Relaxed surfaces of Ca2Ni6P5 (I4/mmm)

Miller indices refer to the conventional cell with roughly a = 3.9 Å, c = 23.9 Å. A slab's termination, or an adsorbate's site, needn't be the most stable one. Unless it was free, the lattice is the bulk crystal's, which may come from another functional.

A (107) slab (10 Ca, 30 Ni and 25 P atoms), relaxed in r2SCAN:
65
Lattice="3.846 0 0 -1.923 17.9401 0 0 0 27.0855" pbc="T T F"
P 1.923 12.468 7.89
Ni 1.923 14.61 8.009
Ca 0 10.382 8.1
P 0 5.119 8.161
Ni 0 7.325 8.16
Ca 1.923 2.99 8.399
Ni 0 17.772 8.468
P 1.923 8.244 8.599
P 0 15.548 8.584
Ni 0 13.261 8.817
P 0 0.796 8.886
Ni 1.923 5.957 8.98
Ni 1.923 16.525 9.446
Ni 1.923 11.983 10.076
Ni 0 4.521 10.334
P 1.923 9.77 10.406
P 0 2.31 10.661
Ca 0 7.53 10.836
Ni 0 15.028 10.751
P 0 12.771 11.042
Ca 1.923 0.109 11.196
P 1.923 5.301 11.183
Ni 0 10.499 11.296
Ni 1.923 3.054 11.574
P 1.923 15.822 11.601
Ni 1.923 13.604 12.028
Ni 1.923 9.088 12.578
Ni 0 1.678 12.852
P 1.923 6.879 12.945
Ni 0 12.166 13.245
Ca 0 4.639 13.33
P 1.923 17.387 13.324
P 0 9.909 13.543
P 1.923 2.43 13.761
Ni 0 7.651 13.841
Ca 0 15.178 13.756
P 1.923 12.938 14.14
Ni 1.923 0.199 14.233
Ni 1.923 10.729 14.507
Ni 1.923 6.213 15.057
P 1.923 3.995 15.485
Ni 1.923 16.763 15.512
Ni 0 9.318 15.79
Ca 0 1.767 15.889
P 1.923 14.516 15.902
P 0 7.046 16.043
Ca 0 12.287 16.25
Ni 0 4.789 16.334
P 0 17.507 16.424
P 1.923 10.047 16.679
Ni 0 15.296 16.752
Ni 1.923 7.834 17.009
Ni 1.923 3.292 17.64
Ni 1.923 13.86 18.106
P 1.923 1.081 18.199
Ni 0 6.556 18.269
P 0 4.269 18.502
P 1.923 11.573 18.486
Ni 0 2.045 18.618
Ca 1.923 16.827 18.686
Ni 0 12.492 18.925
P 0 14.698 18.925
Ca 0 9.435 18.986
Ni 1.923 5.207 19.077
P 1.923 7.349 19.196

A (105) slab (8 Ca, 24 Ni and 20 P atoms), relaxed in r2SCAN:
52
Lattice="3.846 0 0 -1.923 15.2675 0 0 0 26.9748" pbc="T T F"
P 0 12.94 7.499
Ca 1.923 10.707 8.068
Ni 1.923 13.467 8.308
Ni 0 4.47 8.711
Ni 1.923 7.635 8.68
P 0 8.651 8.936
P 0 2.357 9.001
P 1.923 5.471 9.158
Ca 1.923 0.292 9.29
Ni 0 12.575 9.748
Ni 1.923 3.275 9.774
Ni 0 6.568 9.859
P 0 10.426 10.423
P 1.923 13.503 10.477
Ni 0 2.201 11.224
Ni 1.923 11.333 11.178
Ca 1.923 8.371 11.324
Ni 1.923 5.334 11.383
P 0 0.079 11.853
P 1.923 3.169 12.055
P 0 6.241 12.099
Ni 1.923 0.963 12.627
Ni 0 10.197 12.672
Ca 0 13.2 12.664
Ni 0 4.118 12.905
P 1.923 11.081 13.446
P 0 8.079 13.529
Ni 1.923 15.042 14.07
Ni 1.923 2.929 14.348
Ca 1.923 5.96 14.311
Ni 1.923 8.963 14.302
P 1.923 0.723 14.92
P 1.923 12.919 14.876
P 0 3.813 15.122
Ni 0 13.826 15.592
Ca 0 10.789 15.651
Ni 0 1.692 15.75
Ni 0 7.827 15.797
P 0 5.657 16.498
P 1.923 8.734 16.552
Ni 1.923 12.592 17.116
Ni 1.923 0.617 17.201
Ni 1.923 6.585 17.227
Ca 1.923 3.601 17.685
P 0 13.689 17.816
P 0 1.535 17.974
P 1.923 10.509 18.039
Ni 0 11.524 18.295
Ni 1.923 14.69 18.264
Ni 0 5.693 18.667
Ca 0 8.453 18.907
P 1.923 6.22 19.476

A (001) slab (4 Ca, 12 Ni and 10 P atoms), relaxed in r2SCAN with the first 8 atoms held:
26
Lattice="5.439 0 0 0 5.439 0 0 0 26.8796" pbc="T T F"
Ca 2.72 0 12.165
Ca 0 2.72 12.165
P 0 0 13.343
P 2.72 2.72 13.343
Ni 1.36 1.36 14.504
Ni 4.079 1.36 14.504
Ni 1.36 4.079 14.504
Ni 4.079 4.079 14.504
Ca 0 0 7.536
P 2.72 0 8.583
P 0 2.72 8.588
Ni 1.363 1.363 9.811
Ni 4.076 1.363 9.811
Ni 1.363 4.076 9.811
Ni 4.076 4.076 9.811
P 0 0 10.971
P 2.72 2.72 10.985
P 2.72 0 15.775
P 0 2.72 15.8
Ni 1.368 1.348 17.045
Ni 4.071 1.348 17.045
Ni 1.368 4.091 17.045
Ni 4.071 4.091 17.045
P 2.72 2.72 18.245
P 0 0 18.254
Ca 0 2.72 19.295

A (1 0 10) slab (22 Ca, 66 Ni and 55 P atoms), relaxed in r2SCAN with the first 78 atoms held:
143
Lattice="3.846 0 0 0 45.1858 0 0 0 28.2116" pbc="T T F"
P 0 2.167 11.548
Ni 0 13.424 11.485
Ca 1.923 31.516 11.513
P 0 33.771 11.506
Ni 0 36.017 11.485
Ni 0 4.428 11.551
P 0 15.724 11.551
Ni 0 18.024 11.617
Ni 0 27.021 11.551
P 0 29.282 11.554
Ni 0 40.617 11.617
P 0 42.863 11.595
Ca 1.923 45.118 11.589
Ca 0 7.286 12.523
P 1.923 9.542 12.516
Ni 1.923 11.788 12.495
Ni 1.923 34.381 12.495
Ni 1.923 2.791 12.56
P 1.923 5.052 12.564
Ni 1.923 16.387 12.626
P 1.923 18.634 12.605
Ca 0 20.889 12.598
P 1.923 23.123 12.557
Ni 1.923 25.384 12.56
P 1.923 36.68 12.56
Ni 1.923 38.98 12.626
Ni 0 10.151 13.504
Ca 1.923 28.243 13.532
P 0 30.498 13.525
Ni 0 32.744 13.504
Ni 0 1.154 13.57
P 0 12.451 13.57
Ni 0 14.751 13.636
Ni 0 23.747 13.57
P 0 26.009 13.573
Ni 0 37.344 13.636
P 0 39.59 13.614
Ca 1.923 41.845 13.607
P 0 44.079 13.567
Ca 0 4.013 14.542
P 1.923 6.268 14.535
Ni 1.923 8.514 14.513
Ni 1.923 31.107 14.513
P 1.923 1.779 14.582
Ni 1.923 13.114 14.645
P 1.923 15.36 14.624
Ca 0 17.615 14.617
P 1.923 19.849 14.576
Ni 1.923 22.111 14.579
P 1.923 33.407 14.579
Ni 1.923 35.707 14.645
Ni 1.923 44.703 14.579
Ni 0 6.877 15.523
P 0 27.224 15.544
Ni 0 29.47 15.523
P 0 9.177 15.589
Ni 0 20.474 15.589
P 0 22.735 15.592
Ca 1.923 24.969 15.551
P 0 36.316 15.633
Ca 1.923 38.571 15.626
P 0 40.805 15.585
Ni 0 43.067 15.589
Ni 0 11.477 15.654
Ni 0 34.07 15.654
Ni 1.923 5.241 16.532
Ni 1.923 27.834 16.532
Ca 0 0.739 16.56
P 1.923 2.995 16.554
P 1.923 12.087 16.643
Ca 0 14.342 16.636
P 1.923 16.576 16.595
Ni 1.923 18.837 16.598
P 1.923 30.133 16.598
Ni 1.923 41.43 16.598
P 1.923 43.691 16.601
Ni 1.923 9.84 16.664
Ni 1.923 32.433 16.664
P 0 8.597 7.514
Ca 1.923 6.518 7.55
Ni 0 10.782 7.859
Ca 0 13.814 8.298
Ni 1.923 9.312 8.44
P 1.923 11.627 8.427
P 1.923 15.917 8.411
P 1.923 29.559 8.529
Ca 0 27.496 8.563
Ni 1.923 18.018 8.865
Ni 1.923 31.747 8.855
Ca 1.923 34.774 9.314
Ni 0 16.555 9.442
P 0 32.59 9.433
P 0 36.876 9.415
P 0 5.402 9.463
Ni 0 30.283 9.454
Ca 1.923 3.232 9.636
Ni 0 7.672 9.577
P 0 18.87 9.556
Ni 0 21.078 9.873
Ni 0 38.976 9.88
Ni 1.923 37.513 10.449
Ni 1.923 6.034 10.544
P 1.923 8.306 10.527
Ca 0 10.553 10.535
P 1.923 12.829 10.47
Ni 1.923 15.062 10.485
P 1.923 21.949 10.467
Ca 0 24.156 10.499
P 1.923 26.383 10.471
Ni 1.923 19.676 10.591
Ni 1.923 28.649 10.601
P 1.923 39.831 10.563
Ni 1.923 42.04 10.912
Ni 0 17.356 17.263
Ni 0 3.656 17.518
P 0 5.963 17.599
P 0 19.522 17.607
Ni 0 26.209 17.568
Ni 0 30.865 17.637
Ni 0 8.247 17.67
Ca 1.923 21.674 17.734
P 0 23.916 17.674
P 0 33.091 17.673
P 0 37.469 17.706
Ni 0 39.798 17.694
Ca 1.923 35.222 17.823
Ni 1.923 24.805 18.263
Ni 1.923 38.305 18.291
Ni 1.923 2.001 18.572
P 1.923 8.85 18.603
P 1.923 27.033 18.599
P 1.923 40.482 18.628
Ni 1.923 6.648 18.653
Ni 1.923 29.338 18.691
Ca 0 42.649 18.745
P 1.923 44.889 18.696
Ni 0 0.603 19.275
Ni 0 27.871 19.338
P 0 2.837 19.59
P 0 29.992 19.632
Ni 0 5.147 19.701
Ni 1.923 3.669 20.331
P 1.923 5.781 20.664
